Relaxed structures from a DFT study of an N vacancy near the interface of Si3N4 on the polar faces of GaN

They can include metastable forms and reference structures, such as a clean host or a free molecule. Learned potentials proposed many of the starting structures, and made any amorphous part.

A periodic cell (Ga75H21N145Si50, charge +1), relaxed in HSE06:
291
Lattice="11.4786 0 0 -0.4415 11.4701 0 -0.2932 -0.2245 23.9293" pbc="T T T"
H 7.197 10.323 0.028
N 10.16 1.226 0.443
N 0.027 6.622 0.543
N 9.182 4.399 0.686
N 6.988 1.968 0.817
N 3.835 2.713 0.842
N 0.758 3.559 0.835
N 6.122 4.98 0.757
N 2.16 8.86 0.839
N 10.533 9.634 0.789
N 4.305 11.093 0.791
N 1.682 0.432 0.869
N 3.049 5.779 0.882
N 8.298 7.356 0.924
N 5.256 8.08 0.897
N 7.407 10.406 1.011
Ga 8.735 2.498 1.245
Ga 10.126 7.838 1.344
Ga 9.222 10.971 1.309
Ga 0.396 1.679 1.361
Ga 5.686 3.177 1.409
Ga 10.948 4.871 1.411
Ga 7.839 5.56 1.447
Ga 4.747 6.263 1.411
Ga 1.775 7.032 1.364
Ga 0.832 10.182 1.393
Ga 6.526 0.278 1.459
Ga 3.371 0.903 1.459
Ga 2.576 4.085 1.461
Ga 3.91 9.34 1.495
Ga 6.991 8.616 1.554
N 0.342 1.752 3.34
N 8.783 2.517 3.268
N 10.955 4.841 3.333
N 10.092 7.853 3.31
N 9.204 10.945 3.295
N 6.521 0.208 3.409
N 3.464 0.959 3.411
N 5.642 3.272 3.371
N 2.559 4.011 3.405
N 7.862 5.556 3.372
N 4.804 6.325 3.384
N 1.681 7.099 3.353
N 3.897 9.373 3.416
N 0.801 10.13 3.37
N 6.988 8.62 3.459
Ga 1.669 0.462 3.975
Ga 10.073 1.249 3.975
Ga 7 2.009 3.954
Ga 3.89 2.748 4.023
Ga 0.791 3.524 3.987
Ga 9.198 4.279 3.973
Ga 6.09 5.041 4.017
Ga 3.014 5.815 3.973
Ga -0.064 6.609 4.004
Ga 8.334 7.34 4.004
Ga 2.11 8.869 4.017
Ga 10.513 9.654 3.965
Ga 7.438 10.434 3.997
Ga 4.333 11.166 4.049
Ga 5.217 8.09 4.053
N 10.067 1.246 5.94
N 6.987 2.005 5.934
N 0.794 3.539 5.945
N 9.197 4.295 5.931
N 3.007 5.822 5.946
N 8.317 7.355 5.948
N 10.503 9.66 5.934
N 1.671 0.477 5.961
N 3.886 2.766 5.978
N 6.095 5.05 5.964
N -0.082 6.598 5.953
N 5.208 8.107 5.99
N 2.114 8.889 5.973
N 7.424 10.427 5.953
N 4.328 11.174 5.994
Ga 6.538 0.228 6.591
Ga 3.441 0.987 6.596
Ga 0.352 1.764 6.581
Ga 8.741 2.517 6.574
Ga 5.655 3.265 6.589
Ga 2.561 4.046 6.596
Ga 10.961 4.81 6.583
Ga 7.862 5.568 6.559
Ga 4.764 6.316 6.603
Ga 1.694 7.095 6.58
Ga 10.077 7.878 6.571
Ga 6.982 8.636 6.569
Ga 3.884 9.388 6.597
Ga 0.788 10.166 6.589
Ga 9.183 10.936 6.571
N 8.733 2.529 8.536
N 5.648 3.264 8.55
N 10.972 4.825 8.542
N 7.851 5.582 8.501
N 1.696 7.106 8.53
N 10.071 7.897 8.524
N 6.969 8.644 8.521
N 3.881 9.383 8.542
N 9.164 10.946 8.533
N 6.517 0.221 8.568
N 3.447 0.996 8.558
N 0.349 1.782 8.552
N 2.561 4.05 8.566
N 4.763 6.313 8.559
N 0.782 10.172 8.593
Ga 9.187 4.334 9.123
Ga -0.072 6.628 9.144
Ga 8.297 7.363 9.12
Ga 1.683 0.524 9.153
Ga 10.061 1.258 9.158
Ga 6.972 2.008 9.177
Ga 3.881 2.782 9.212
Ga 0.812 3.557 9.23
Ga 6.104 5.043 9.166
Ga 2.993 5.83 9.221
Ga 5.209 8.104 9.157
Ga 2.137 8.868 9.162
Ga 10.459 9.677 9.158
Ga 7.405 10.414 9.166
Ga 4.295 11.156 9.186
N 8.305 7.389 11.039
N 1.68 0.52 11.135
N 10.045 1.267 11.103
N 9.193 4.379 11.051
N 6.116 5.005 11.123
N -0.068 6.683 11.072
N 5.205 8.081 11.093
N 7.389 10.415 11.15
N 4.261 11.103 11.144
N 6.979 1.988 11.173
N 3.875 2.782 11.178
N 0.816 3.573 11.234
N 2.971 5.865 11.179
N 2.107 8.899 11.158
N 10.44 9.744 11.2
Ga 0.778 10.197 11.414
Ga 6.459 0.193 11.66
Ga 8.774 2.603 11.673
Ga 10.956 4.913 11.663
Ga 7.85 5.634 11.737
Ga 4.777 6.287 11.744
Ga 10.046 7.9 11.73
Ga 6.963 8.597 11.715
Ga 3.447 0.985 11.833
Ga 0.321 1.768 11.816
Ga 5.643 3.244 11.776
Ga 9.084 11.032 11.805
Ga 2.595 4.097 11.935
Ga 1.651 7.133 11.874
Ga 3.885 9.279 11.855
H 3.582 1.012 13.412
H 0.259 1.493 13.35
N 9.028 2.954 13.516
N 6.095 0.019 13.608
N 10.845 5.251 13.61
N 5.064 6.121 13.623
N 9.946 7.851 13.625
N 6.948 8.311 13.608
N 8.108 5.761 13.651
H 4.935 10.762 13.684
N 2.98 4.314 13.809
N 1.336 7.399 13.776
N 3.971 8.696 13.755
N 9.063 -0.038 13.907
N 5.61 3.134 13.911
H 0.043 4.597 14.026
H 6.584 3.416 14.076
Si 9.208 4.575 14.087
Si 8.36 7.419 14.162
Si 5.4 7.697 14.2
Si -0.243 6.923 14.292
H 0.528 2.633 14.424
Si 4.579 4.693 14.379
H 9.374 10.902 14.396
Si 2.472 8.406 14.645
Si 5.686 1.429 14.714
Si 8.956 1.703 14.659
Si 7.039 11.156 14.677
N 0.627 3.349 15.144
N 7.362 1.367 15.217
Si 2.228 3.904 15.28
N 1.69 0.617 15.435
Si 1.145 10.347 15.374
N 10.852 10.483 15.643
N 9.267 4.234 15.738
N 10.235 1.743 15.818
N 3.426 2.72 15.829
N 4.749 0.475 15.934
N 5.697 7.661 15.911
N 8.468 7.835 15.871
N -0.39 6.79 16.031
N 6.631 10.173 15.96
N 4.708 4.842 16.109
Si 0.032 0.676 16.172
Si 10.694 3.381 16.165
Si 3.092 1.153 16.27
N 2.847 7.954 16.304
H 9.095 4.99 16.388
N 1.963 5.239 16.407
Si 7.049 8.563 16.46
Si 9.802 7.562 16.919
Si 4.554 3.35 16.999
Si 4.435 7.904 16.97
Si 5.314 10.846 16.971
N 1.362 9.999 17.098
H 6.499 2.119 17.15
Si 3.452 5.405 17.228
Si 0.505 5.737 17.16
Si -0.315 10.141 17.328
N -0.373 4.179 17.6
N 4.293 9.561 17.574
N 5.712 2.373 17.744
Si 2.578 9.098 17.733
N -0.135 0.279 17.933
N 2.588 1.352 17.89
H 6.836 6.022 17.85
N 10.3 8.885 17.954
N 9.422 6.393 18.1
N 6.86 0.121 18.202
N 3.5 3.991 18.202
N 4.125 6.665 18.159
N 7.092 8.754 18.17
H 2.092 0.581 18.31
N 0.632 6.729 18.602
Si 7.95 5.961 18.812
H 8.691 2.137 18.879
Si 2.702 2.702 18.934
Si 7.385 10.35 18.901
Si 10.086 3.868 19.033
N 9.684 2.189 19.071
Si 5.883 1.268 19.187
Si 10.397 0.663 19.369
N 8.378 4.397 19.355
Si 10.593 6.488 19.386
N 2.177 8.781 19.434
N 9.002 10.66 19.491
Si 6.524 8.104 19.742
Si 10.121 9.272 19.654
Si 4.307 6.245 19.87
N 4.995 -0.116 19.974
N 1.355 2.998 19.984
Si 1.625 7.217 19.984
N 3.901 2.228 20.056
N 10.962 4.944 20.067
N 5.452 4.868 20.196
N 2.589 5.817 20.299
N 7.518 6.832 20.256
N 9.915 7.747 20.329
N 4.926 7.899 20.317
N 6.666 9.732 20.336
N 6.436 2.45 20.392
N 2.161 0.29 20.506
Si 7.13 4.026 20.456
Si 1.152 4.622 20.624
N -0.007 9.867 20.592
Si 1.74 10.03 20.62
Si 3.792 0.692 20.809
Si 4.923 3.325 20.766
Si 4.803 9.708 20.835
N 11.007 0.915 21.117
Si 1.147 1.569 21.057
H -0.365 10.698 21.081
Si 8.71 7.344 21.479
H 0.165 8.191 21.513
N 0.707 7.33 21.571
N 3.159 9.873 21.713
Si 7.286 10.069 21.933
N 8.389 0.256 22.149
N 7.366 4.29 22.187
N 0.781 4.801 22.327
N 8.22 8.715 22.331
N 4.508 3.612 22.408
N 9.556 5.996 22.361
N 5.553 10.135 22.424
H 7.584 0.802 22.471
N 4.087 0.93 22.479
Si 9.82 1.237 22.494
N 1.678 2.273 22.545
N 10.123 3.009 22.521
H 5.477 6.103 22.556
Si -0.161 6.205 22.653
Si 8.973 4.375 22.842
Si 5.78 4.709 22.935
Si 0.379 3.327 23.043
Si 4.072 10.823 22.974
Si 3.425 2.389 23.054
H 1.926 8.639 23.749
H 10.172 9.392 23.7
H 7.955 7.298 23.845
H 4.999 7.912 23.809

A periodic cell (Ga75H21N145Si50, charge +1), relaxed in HSE06:
291
Lattice="11.4786 0 0 -0.4415 11.4701 0 -0.2932 -0.2245 23.9293" pbc="T T T"
H 7.195 10.325 0.029
N 10.161 1.226 0.444
N 0.028 6.622 0.545
N 9.183 4.399 0.686
N 6.989 1.969 0.816
N 3.836 2.714 0.841
N 0.759 3.559 0.836
N 6.125 4.982 0.755
N 2.16 8.861 0.84
N 10.533 9.634 0.789
N 4.306 11.093 0.792
N 1.682 0.433 0.868
N 3.05 5.78 0.882
N 8.299 7.357 0.924
N 5.256 8.081 0.896
N 7.407 10.407 1.011
Ga 8.735 2.499 1.245
Ga 10.127 7.839 1.345
Ga 9.222 10.971 1.309
Ga 0.396 1.679 1.362
Ga 5.687 3.179 1.407
Ga 10.949 4.871 1.412
Ga 7.84 5.561 1.447
Ga 4.748 6.264 1.41
Ga 1.776 7.034 1.366
Ga 0.833 10.183 1.393
Ga 6.527 0.28 1.46
Ga 3.371 0.905 1.457
Ga 2.577 4.086 1.459
Ga 3.91 9.34 1.496
Ga 6.991 8.617 1.553
N 0.341 1.755 3.34
N 8.783 2.52 3.267
N 10.954 4.844 3.333
N 10.091 7.855 3.311
N 9.204 10.947 3.294
N 6.521 0.211 3.408
N 3.463 0.962 3.409
N 5.642 3.276 3.368
N 2.558 4.015 3.404
N 7.861 5.559 3.372
N 4.804 6.328 3.384
N 1.68 7.101 3.354
N 3.897 9.374 3.416
N 0.8 10.132 3.37
N 6.987 8.622 3.459
Ga 1.668 0.464 3.973
Ga 10.072 1.251 3.974
Ga 6.999 2.013 3.952
Ga 3.889 2.752 4.019
Ga 0.79 3.527 3.986
Ga 9.198 4.282 3.974
Ga 6.089 5.044 4.017
Ga 3.014 5.819 3.973
Ga -0.065 6.611 4.005
Ga 8.333 7.343 4.006
Ga 2.109 8.872 4.017
Ga 10.512 9.656 3.965
Ga 7.438 10.436 3.996
Ga 4.332 11.169 4.047
Ga 5.217 8.092 4.053
N 10.063 1.25 5.937
N 6.985 2.012 5.929
N 0.792 3.544 5.944
N 9.195 4.3 5.931
N 3.006 5.828 5.947
N 10.501 9.665 5.935
N 7.424 10.429 5.95
N 1.666 0.481 5.958
N 3.884 2.773 5.971
N 6.093 5.056 5.964
N -0.084 6.602 5.955
N 8.315 7.36 5.951
N 5.207 8.112 5.992
N 2.112 8.894 5.975
N 4.326 11.179 5.991
Ga 6.539 0.234 6.585
Ga 3.437 0.994 6.586
Ga 0.347 1.768 6.578
Ga 8.738 2.521 6.574
Ga 5.654 3.27 6.587
Ga 2.559 4.05 6.593
Ga 10.958 4.814 6.583
Ga 7.86 5.572 6.561
Ga 4.764 6.321 6.604
Ga 1.692 7.1 6.579
Ga 10.074 7.883 6.573
Ga 6.981 8.642 6.572
Ga 3.883 9.393 6.595
Ga 0.785 10.171 6.588
Ga 9.18 10.941 6.572
N 3.44 1.009 8.543
N 0.343 1.788 8.548
N 8.731 2.535 8.532
N 5.644 3.272 8.545
N 10.967 4.831 8.543
N 7.849 5.588 8.504
N 1.692 7.113 8.533
N 10.067 7.904 8.527
N 6.966 8.651 8.526
N 3.878 9.391 8.543
N 9.159 10.953 8.531
N 6.519 0.23 8.552
N 2.556 4.056 8.561
N 4.761 6.321 8.564
N 0.778 10.177 8.595
Ga 1.681 0.534 9.145
Ga 9.183 4.335 9.127
Ga -0.077 6.633 9.142
Ga 8.294 7.369 9.123
Ga 10.055 1.263 9.161
Ga 6.969 2.012 9.179
Ga 3.879 2.789 9.208
Ga 0.807 3.56 9.226
Ga 6.102 5.047 9.168
Ga 2.988 5.833 9.215
Ga 5.208 8.113 9.155
Ga 2.133 8.876 9.155
Ga 10.45 9.686 9.161
Ga 7.399 10.427 9.175
Ga 4.297 11.179 9.163
N 8.302 7.394 11.044
N 1.673 0.53 11.121
N 10.039 1.272 11.105
N 9.189 4.38 11.057
N 6.111 5.018 11.129
N -0.071 6.687 11.074
N 5.196 8.096 11.108
N 7.382 10.421 11.15
N 4.252 11.137 11.104
N 6.974 1.997 11.153
N 3.872 2.793 11.171
N 0.811 3.577 11.229
N 2.966 5.868 11.175
N 2.109 8.909 11.171
N 10.433 9.751 11.204
Ga 0.77 10.211 11.4
Ga 6.447 0.2 11.72
Ga 8.758 2.599 11.681
Ga 10.952 4.911 11.662
Ga 7.85 5.637 11.739
Ga 4.77 6.29 11.729
Ga 10.045 7.908 11.728
Ga 6.966 8.613 11.717
Ga 3.441 0.995 11.829
Ga 0.314 1.771 11.813
Ga 5.644 3.242 11.778
Ga 3.899 9.349 11.774
Ga 9.069 11.045 11.829
Ga 2.589 4.094 11.93
Ga 1.648 7.135 11.857
H 0.268 1.496 13.347
H 3.526 1.006 13.402
N 9.011 2.943 13.53
N 6.129 0.051 13.567
N 10.844 5.238 13.611
N 4.99 6.142 13.626
N 9.965 7.841 13.625
N 6.964 8.282 13.608
N 8.107 5.756 13.659
N 2.963 4.306 13.807
N 1.354 7.374 13.778
N 3.994 8.775 13.826
N 9.06 -0.037 13.905
N 5.601 3.142 13.891
H 0.038 4.577 14.025
H 6.573 3.417 14.077
Si 9.201 4.56 14.093
Si 8.383 7.409 14.168
Si 5.472 7.642 14.23
H 4.272 9.697 14.197
Si -0.239 6.899 14.294
H 0.522 2.626 14.429
Si 4.564 4.669 14.376
H 9.358 10.91 14.414
Si 5.71 1.368 14.645
Si 6.996 11.168 14.622
Si 8.926 1.694 14.686
Si 2.396 8.385 14.713
N 0.621 3.343 15.149
N 7.356 1.369 15.294
Si 2.221 3.894 15.282
N 1.689 0.609 15.441
Si 1.137 10.35 15.406
N 9.27 4.236 15.745
N 10.854 10.473 15.663
N 10.23 1.738 15.83
N 3.415 2.717 15.831
N 4.74 0.457 15.923
N 5.714 7.648 15.928
N 8.481 7.837 15.873
N 6.629 10.168 15.935
N -0.378 6.788 16.034
N 4.71 4.832 16.103
Si 0.025 0.673 16.184
Si 10.691 3.374 16.171
Si 3.102 1.146 16.268
N 2.85 7.946 16.327
H 9.1 4.993 16.394
N 1.966 5.235 16.411
Si 7.066 8.582 16.46
Si 9.812 7.561 16.925
Si 4.556 3.333 16.992
Si 4.447 7.892 16.988
Si 5.326 10.85 16.953
H 6.469 2.072 17.114
N 1.369 9.994 17.118
Si 3.458 5.389 17.23
Si 0.509 5.727 17.168
Si -0.311 10.139 17.35
N -0.373 4.174 17.605
N 4.305 9.552 17.57
N 5.71 2.351 17.736
Si 2.592 9.102 17.758
N -0.133 0.275 17.945
N 2.592 1.345 17.89
H 6.842 6.019 17.85
N 10.308 8.878 17.968
N 9.428 6.39 18.102
N 6.869 0.111 18.201
N 3.509 3.981 18.202
N 4.133 6.651 18.162
N 7.103 8.754 18.171
H 2.104 0.572 18.315
N 0.637 6.723 18.609
H 8.728 2.121 18.742
Si 7.954 5.958 18.813
Si 2.702 2.696 18.933
Si 7.391 10.347 18.904
Si 10.088 3.862 19.042
N 9.682 2.182 19.081
Si 5.897 1.26 19.178
Si 10.398 0.661 19.381
N 8.381 4.393 19.354
Si 10.596 6.483 19.391
N 2.185 8.776 19.447
N 9.008 10.654 19.501
Si 6.529 8.102 19.742
Si 10.124 9.267 19.666
Si 4.314 6.237 19.875
N 4.997 -0.117 19.973
N 1.35 2.993 19.979
Si 1.629 7.21 19.992
N 3.886 2.232 20.071
N 10.964 4.939 20.073
N 5.457 4.863 20.197
N 2.594 5.811 20.303
N 7.523 6.83 20.256
N 9.92 7.74 20.336
N 4.93 7.896 20.315
N 6.668 9.729 20.338
N 6.432 2.444 20.388
N 2.164 0.285 20.511
Si 7.134 4.015 20.453
Si 1.154 4.616 20.626
N -0.003 9.862 20.604
Si 1.745 10.027 20.633
Si 3.796 0.693 20.809
Si 4.924 3.321 20.766
Si 4.807 9.708 20.837
N 11.01 0.914 21.12
Si 1.151 1.567 21.057
H -0.359 10.697 21.088
Si 8.712 7.339 21.482
H 0.171 8.188 21.519
N 0.712 7.326 21.576
N 3.165 9.868 21.72
Si 7.289 10.066 21.935
N 8.392 0.253 22.151
N 7.37 4.284 22.185
N 0.783 4.798 22.33
N 8.223 8.711 22.332
N 4.514 3.611 22.409
N 9.559 5.992 22.364
N 5.558 10.134 22.426
H 7.586 0.8 22.471
N 4.091 0.928 22.48
Si 9.822 1.235 22.496
N 1.681 2.272 22.544
N 10.126 3.007 22.522
H 5.485 6.102 22.553
Si -0.159 6.202 22.656
Si 8.975 4.371 22.843
Si 5.784 4.707 22.933
Si 0.381 3.324 23.044
Si 4.076 10.822 22.977
Si 3.429 2.388 23.052
H 10.173 9.391 23.7
H 7.956 7.301 23.845
H 4.999 7.913 23.808
H 1.927 8.639 23.75

A periodic cell (Ga75H21N145Si50, net moment 1 μB), relaxed in HSE06:
291
Lattice="11.4786 0 0 -0.4415 11.4701 0 -0.2932 -0.2245 23.9293" pbc="T T T"
H 7.196 10.32 0.024
N 10.16 1.224 0.438
N 0.028 6.62 0.539
N 9.183 4.397 0.682
N 6.988 1.966 0.812
N 3.835 2.711 0.836
N 0.759 3.558 0.831
N 6.125 4.979 0.752
N 2.16 8.858 0.835
N 10.532 9.632 0.784
N 4.306 11.089 0.785
N 1.681 0.431 0.859
N 3.05 5.778 0.875
N 8.298 7.355 0.921
N 5.257 8.078 0.894
N 7.407 10.404 1.007
Ga 8.735 2.497 1.246
Ga 10.127 7.837 1.345
Ga 9.222 10.969 1.308
Ga 0.396 1.677 1.359
Ga 5.687 3.175 1.408
Ga 10.949 4.87 1.411
Ga 7.84 5.559 1.447
Ga 4.747 6.261 1.411
Ga 1.776 7.03 1.365
Ga 0.832 10.181 1.39
Ga 6.526 0.277 1.459
Ga 3.37 0.901 1.454
Ga 2.577 4.085 1.459
Ga 3.91 9.338 1.494
Ga 6.992 8.615 1.556
N 0.34 1.754 3.333
N 8.783 2.518 3.264
N 10.954 4.843 3.33
N 1.679 7.099 3.348
N 10.091 7.853 3.307
N 9.203 10.947 3.289
N 6.52 0.208 3.406
N 3.463 0.96 3.403
N 5.641 3.274 3.366
N 2.557 4.013 3.402
N 7.861 5.558 3.37
N 4.803 6.327 3.383
N 3.897 9.373 3.411
N 0.799 10.131 3.362
N 6.987 8.621 3.459
Ga 1.667 0.463 3.975
Ga 10.073 1.249 3.978
Ga 6.999 2.011 3.955
Ga 3.888 2.749 4.023
Ga 0.789 3.524 3.99
Ga 9.197 4.281 3.976
Ga 6.088 5.043 4.02
Ga 3.011 5.818 3.98
Ga -0.065 6.612 4.01
Ga 8.334 7.343 4.011
Ga 2.108 8.871 4.018
Ga 10.512 9.655 3.967
Ga 7.439 10.435 4.002
Ga 5.215 8.093 4.058
Ga 4.33 11.167 4.052
N 1.666 0.481 5.946
N 10.065 1.247 5.937
N 6.984 2.01 5.927
N 0.789 3.541 5.943
N 9.194 4.299 5.929
N 3.003 5.83 5.948
N 10.5 9.664 5.925
N 3.882 2.77 5.971
N 6.092 5.056 5.964
N -0.085 6.604 5.955
N 8.316 7.361 5.953
N 5.204 8.114 5.993
N 2.111 8.894 5.964
N 7.425 10.429 5.951
N 4.323 11.178 5.992
Ga 6.537 0.231 6.591
Ga 3.429 0.99 6.6
Ga 0.351 1.762 6.592
Ga 8.74 2.518 6.577
Ga 5.652 3.268 6.592
Ga 2.557 4.05 6.598
Ga 10.958 4.815 6.588
Ga 7.861 5.573 6.567
Ga 4.761 6.323 6.61
Ga 1.69 7.108 6.594
Ga 10.076 7.891 6.589
Ga 6.979 8.642 6.579
Ga 3.873 9.392 6.61
Ga 0.784 10.171 6.595
Ga 9.186 10.936 6.587
N 3.429 1.004 8.548
N 8.73 2.534 8.53
N 5.642 3.271 8.544
N 10.966 4.831 8.542
N 7.849 5.591 8.506
N 1.689 7.126 8.539
N 10.071 7.917 8.535
N 6.962 8.65 8.527
N 9.169 10.946 8.539
N 6.519 0.227 8.553
N 0.348 1.779 8.553
N 2.554 4.059 8.559
N 4.759 6.322 8.563
N 3.863 9.39 8.551
N 0.777 10.18 8.559
Ga 9.182 4.334 9.129
Ga -0.078 6.638 9.148
Ga 8.3 7.377 9.129
Ga 1.671 0.495 9.201
Ga 10.058 1.259 9.166
Ga 6.967 2.01 9.181
Ga 3.871 2.784 9.21
Ga 0.807 3.552 9.228
Ga 6.1 5.048 9.17
Ga 2.981 5.841 9.218
Ga 5.198 8.118 9.161
Ga 2.099 8.906 9.213
Ga 10.492 9.702 9.223
Ga 7.407 10.426 9.179
Ga 4.29 11.177 9.169
N 8.301 7.394 11.049
N 1.67 0.523 11.137
N 10.035 1.273 11.105
N 9.185 4.376 11.057
N 6.11 5.018 11.128
N -0.077 6.686 11.077
N 5.194 8.096 11.111
N 7.38 10.421 11.149
N 4.249 11.137 11.107
N 6.971 1.995 11.151
N 3.871 2.797 11.167
N 0.807 3.581 11.224
N 2.964 5.866 11.174
N 2.091 8.92 11.18
N 10.451 9.759 11.213
Ga 6.443 0.193 11.715
Ga 8.758 2.593 11.681
Ga 10.95 4.913 11.657
Ga 7.85 5.638 11.736
Ga 4.765 6.291 11.726
Ga 10.052 7.933 11.726
Ga 6.963 8.614 11.717
Ga 3.425 0.993 11.828
Ga 0.326 1.761 11.806
Ga 5.64 3.239 11.772
Ga 1.648 7.154 11.848
Ga 3.873 9.343 11.765
Ga 9.087 11.028 11.817
Ga 2.584 4.095 11.922
Ga 0.778 10.237 11.884
H 0.233 1.541 13.348
H 3.597 1.048 13.405
N 8.991 2.939 13.532
N 6.126 0.034 13.562
N 10.834 5.226 13.609
N 4.987 6.134 13.624
N 9.962 7.826 13.626
N 6.96 8.276 13.61
N 8.097 5.749 13.658
N 2.96 4.295 13.805
N 1.359 7.338 13.784
N 3.99 8.761 13.831
N 9.052 -0.038 13.906
N 5.597 3.136 13.884
H 0.029 4.566 14.019
H 6.569 3.406 14.075
Si 9.191 4.554 14.09
Si 8.38 7.401 14.162
Si 5.463 7.637 14.226
H 4.263 9.686 14.194
Si -0.239 6.885 14.285
H 0.512 2.627 14.421
Si 4.561 4.66 14.368
H 9.356 10.911 14.409
Si 5.691 1.354 14.626
Si 6.992 11.162 14.617
Si 8.912 1.684 14.681
Si 2.384 8.375 14.712
N 0.615 3.337 15.15
N 7.339 1.362 15.29
Si 2.217 3.883 15.278
Si 1.106 10.344 15.289
N 1.673 0.61 15.422
N 10.833 10.471 15.637
N 9.264 4.235 15.745
N 10.217 1.734 15.829
N 3.407 2.703 15.831
N 4.729 0.445 15.917
N 5.71 7.638 15.928
N 8.477 7.828 15.87
N 6.625 10.161 15.932
N -0.381 6.774 16.029
N 4.708 4.818 16.097
Si 0.02 0.666 16.159
Si 10.683 3.368 16.165
Si 3.085 1.128 16.257
N 2.848 7.924 16.329
H 9.106 4.999 16.389
N 1.966 5.221 16.413
Si 7.061 8.573 16.451
Si 9.813 7.555 16.915
Si 5.319 10.842 16.94
Si 4.55 3.319 16.984
Si 4.443 7.884 16.988
H 6.455 2.051 17.096
N 1.371 9.999 17.056
Si 3.46 5.381 17.224
Si 0.507 5.718 17.159
Si -0.297 10.132 17.312
N -0.379 4.168 17.602
N 4.3 9.547 17.563
N 5.708 2.34 17.729
Si 2.577 9.107 17.719
H 6.838 6.015 17.847
N -0.133 0.264 17.928
N 2.587 1.335 17.886
N 10.322 8.874 17.951
N 9.424 6.389 18.098
N 6.869 0.102 18.193
N 3.511 3.972 18.2
N 4.142 6.637 18.16
N 7.102 8.746 18.165
H 2.082 0.568 18.302
N 0.634 6.712 18.603
H 8.747 2.109 18.683
Si 7.952 5.954 18.807
Si 2.697 2.688 18.924
Si 7.392 10.339 18.893
Si 10.086 3.856 19.035
N 9.68 2.175 19.076
Si 5.904 1.252 19.167
N 8.377 4.388 19.349
Si 10.401 0.651 19.361
Si 10.594 6.479 19.383
N 2.175 8.779 19.422
N 9.008 10.646 19.49
Si 10.131 9.265 19.644
Si 6.527 8.098 19.734
Si 4.313 6.233 19.868
N 4.998 -0.116 19.967
N 1.342 2.991 19.971
Si 1.628 7.211 19.975
N 3.871 2.234 20.077
N 10.957 4.935 20.07
N 5.456 4.859 20.197
N 2.592 5.811 20.297
N 7.521 6.827 20.252
N 9.919 7.74 20.325
N 4.928 7.893 20.31
N 6.668 9.725 20.33
N 6.426 2.439 20.381
Si 7.131 4.008 20.447
N 2.162 0.282 20.506
Si 1.15 4.614 20.618
N -0.004 9.859 20.595
Si 1.743 10.024 20.615
Si 3.794 0.692 20.803
Si 4.919 3.317 20.76
Si 4.806 9.706 20.827
Si 1.149 1.566 21.049
N 11.008 0.912 21.111
H -0.362 10.689 21.082
Si 8.713 7.339 21.473
H 0.17 8.186 21.507
N 0.711 7.325 21.566
N 3.163 9.865 21.706
Si 7.288 10.063 21.926
N 8.391 0.249 22.146
N 7.37 4.277 22.181
N 0.782 4.797 22.323
N 8.221 8.709 22.326
N 4.515 3.606 22.406
N 9.558 5.992 22.358
N 5.556 10.131 22.418
H 7.587 0.794 22.473
N 4.089 0.923 22.475
Si 9.822 1.233 22.488
N 1.68 2.271 22.538
N 10.126 3.006 22.517
H 5.487 6.096 22.549
Si -0.159 6.202 22.649
Si 8.975 4.37 22.838
Si 5.785 4.701 22.93
Si 3.428 2.384 23.047
Si 0.382 3.323 23.039
Si 4.074 10.817 22.969
H 1.927 8.636 23.745
H 10.169 9.389 23.695
H 7.955 7.299 23.842
H 5.002 7.909 23.806
